Relaxed structures: I4/mmm In(101) on P63mc CdSe(0001)A

7 cells of In(101) on 4 of CdSe(0001)A, with [3-1-3] along [11-20]; the film is strained by −1.1% and −1.7% in the plane and +2.4% along its normal. The learned potential PET-MAD placed the film on the substrate, for up to three pairs of terminations. DFT then relaxed up to 6 Å on each side of the interface, with the rest of the substrate held and the rest of the film rigid, and the same atoms of each slab alone.

The interface (Cd28In35Se28), relaxed in r2SCAN+rVV10:
91
Lattice="8.6569 0 0 -4.3285 7.4971 0 0 0 50.4" pbc="T T F"
Cd 6.493 3.735 7.016
Se 2.168 1.248 7.811
Se 6.497 1.343 8.046
Se -0.092 4.949 8.032
Se 4.42 4.94 8.05
Cd 2.167 6.235 8.711
Cd 0.19 2.4 9.013
Cd 4.155 2.378 9.015
Cd -2.165 6.456 9.014
Se 2.164 6.247 11.43
Se 0.008 2.495 11.633
Se 4.32 2.494 11.635
Se -2.165 6.257 11.636
Cd 2.164 1.25 12.44
Cd 6.493 1.25 12.44
Cd 0 4.998 12.44
Cd 4.329 4.998 12.44
Se 2.164 1.25 15.092
Se 6.493 1.25 15.092
Se 0 4.998 15.092
Se 4.329 4.998 15.092
Cd 0 2.499 15.964
Cd 4.329 2.499 15.964
Cd -2.164 6.248 15.964
Cd 2.164 6.248 15.964
Se 0 2.499 18.617
Se 4.329 2.499 18.617
Se -2.164 6.248 18.617
Se 2.164 6.248 18.617
Cd 2.164 1.25 19.489
Cd 6.493 1.25 19.489
Cd 0 4.998 19.489
Cd 4.329 4.998 19.489
Se 2.164 1.25 22.141
Se 6.493 1.25 22.141
Se 0 4.998 22.141
Se 4.329 4.998 22.141
Cd 0 2.499 23.013
Cd 4.329 2.499 23.013
Cd -2.164 6.248 23.013
Cd 2.164 6.248 23.013
Se 2.172 6.239 25.648
Se -0.011 2.491 25.666
Se 4.344 2.5 25.662
Se -2.146 6.224 25.661
Cd 2.168 1.24 26.478
Cd 0.023 4.99 26.549
Cd 4.329 5.002 26.532
Cd 6.487 1.227 26.551
Se 2.198 1.217 29.129
Se 6.487 1.133 29.204
Se 0.122 5.004 29.2
Se 4.291 5.043 29.184
Cd -0.002 2.462 30.026
Cd 4.353 2.515 30.055
Cd -2.109 6.198 30.057
In 2.226 6.212 30.816
In 0.419 0.776 32.581
In 2.741 3.173 32.598
In -0.533 7.263 32.591
In 6.051 1.982 32.663
In -0.259 4.124 32.668
In 5.269 5.16 32.664
In 5.54 0.022 35.243
In 2.369 1.088 35.158
In 4.171 6.465 35.214
In -0.664 2.181 35.251
In 4.822 3.2 35.323
In 1.791 4.388 35.259
In -1.33 5.402 35.304
In 7.647 0.28 37.932
In 4.555 1.351 37.932
In 1.464 2.422 37.932
In -1.628 3.493 37.932
In 3.937 4.564 37.932
In 0.845 5.635 37.932
In -2.247 6.706 37.932
In 0.835 0.63 40.62
In 6.401 1.701 40.62
In 3.309 2.772 40.62
In 0.217 3.843 40.62
In 5.782 4.914 40.62
In 2.69 5.985 40.62
In -0.401 7.056 40.62
In 2.678 0.992 43.357
In -0.413 2.062 43.357
In 5.152 3.134 43.357
In 2.06 4.205 43.357
In -1.032 5.276 43.357
In 4.534 6.347 43.357
In 1.442 7.418 43.357

The strained slab of I4/mmm In(101) alone (In35), relaxed in r2SCAN+rVV10:
35
Lattice="8.6569 0 0 -4.3285 7.4971 0 0 0 24" pbc="T T F"
In 0.529 0.918 6.653
In 6.094 1.989 6.653
In 3.003 3.06 6.653
In -0.089 4.131 6.653
In 5.476 5.202 6.653
In 2.384 6.273 6.653
In -0.708 7.344 6.653
In 5.569 0.114 9.336
In 2.478 1.185 9.336
In -0.614 2.256 9.336
In 4.951 3.327 9.336
In 1.859 4.398 9.336
In -1.233 5.469 9.336
In 4.333 6.54 9.336
In 7.46 0.445 11.993
In 4.369 1.516 11.993
In 1.277 2.587 11.993
In -1.815 3.658 11.993
In 3.75 4.729 11.993
In 0.658 5.8 11.993
In -2.433 6.871 11.993
In 0.649 0.795 14.682
In 6.214 1.866 14.682
In 3.122 2.937 14.682
In 0.03 4.008 14.682
In 5.595 5.079 14.682
In 2.504 6.15 14.682
In -0.588 7.221 14.682
In 5.583 0.086 17.418
In 2.492 1.157 17.418
In -0.6 2.228 17.418
In 4.965 3.299 17.418
In 1.873 4.37 17.418
In -1.218 5.441 17.418
In 4.347 6.512 17.418

The interface (Cd28In35Se28), relaxed in r2SCAN+rVV10:
91
Lattice="8.6569 0 0 -4.3285 7.4971 0 0 0 50.4" pbc="T T F"
Se 2.164 1.189 7.055
Se -0.056 5.033 7.058
Se 4.388 5.036 7.06
Cd 0.44 2.755 8.14
Cd 3.894 2.754 8.134
Cd 2.164 5.75 8.133
Cd -2.161 6.254 8.144
Se -0.002 2.505 10.732
Se 4.327 2.504 10.73
Se 2.164 6.253 10.728
Se -2.165 6.254 10.802
Cd 2.163 1.253 11.622
Cd 6.491 1.254 11.616
Cd -0.002 5.006 11.621
Cd 4.331 5.004 11.622
Se 2.164 1.25 14.271
Se 6.493 1.25 14.271
Se 0 4.998 14.271
Se 4.329 4.998 14.271
Cd 0 2.499 15.143
Cd 4.329 2.499 15.143
Cd -2.164 6.248 15.143
Cd 2.164 6.248 15.143
Se 0 2.499 17.796
Se 4.329 2.499 17.796
Se -2.164 6.248 17.796
Se 2.164 6.248 17.796
Cd 2.164 1.25 18.667
Cd 6.493 1.25 18.667
Cd 0 4.998 18.667
Cd 4.329 4.998 18.667
Se 2.164 1.25 21.32
Se 6.493 1.25 21.32
Se 0 4.998 21.32
Se 4.329 4.998 21.32
Cd 0 2.499 22.192
Cd 4.329 2.499 22.192
Cd -2.164 6.248 22.192
Cd 2.164 6.248 22.192
Se 0 2.499 24.844
Se 4.329 2.499 24.844
Se -2.164 6.248 24.844
Se 2.164 6.248 24.844
Cd 2.169 1.247 25.679
Cd 6.483 1.248 25.717
Cd -0.004 5.013 25.747
Cd 4.326 4.999 25.71
Se 2.249 1.216 28.304
Se 6.492 1.318 28.369
Se 4.306 4.991 28.354
Se 0.008 5.128 28.412
Cd 0.084 2.552 28.968
Cd 4.326 2.541 29.424
Cd -2.236 6.254 29.412
Cd 2.231 6.328 29.379
In 4.556 0.384 31.579
Se 0.455 2.487 31.631
In 6.065 4.275 31.892
In 3.03 6.169 32.175
In -2.732 7.366 32.154
In 3.24 3.133 32.254
In 0.258 5.083 32.77
In 6.896 1.537 33.107
In 2.752 1.159 34.764
In 4.484 6.698 34.97
In 5.147 3.189 35.123
In 2.295 4.451 35.078
In -1.362 5.346 35.265
In 1.146 7.34 35.255
In 0.002 2.358 35.39
In 8.35 0.371 37.93
In 5.258 1.442 37.93
In 2.166 2.513 37.93
In -0.926 3.584 37.93
In 4.64 4.655 37.93
In 1.548 5.726 37.93
In -1.544 6.797 37.93
In 1.538 0.721 40.619
In 7.103 1.792 40.619
In 4.011 2.863 40.619
In 0.92 3.934 40.619
In -2.172 5.005 40.619
In 3.393 6.076 40.619
In 0.301 7.147 40.619
In 6.473 0.012 43.355
In 3.381 1.083 43.355
In 0.289 2.154 43.355
In 5.854 3.225 43.355
In 2.763 4.296 43.355
In -0.329 5.367 43.355
In -3.421 6.438 43.355
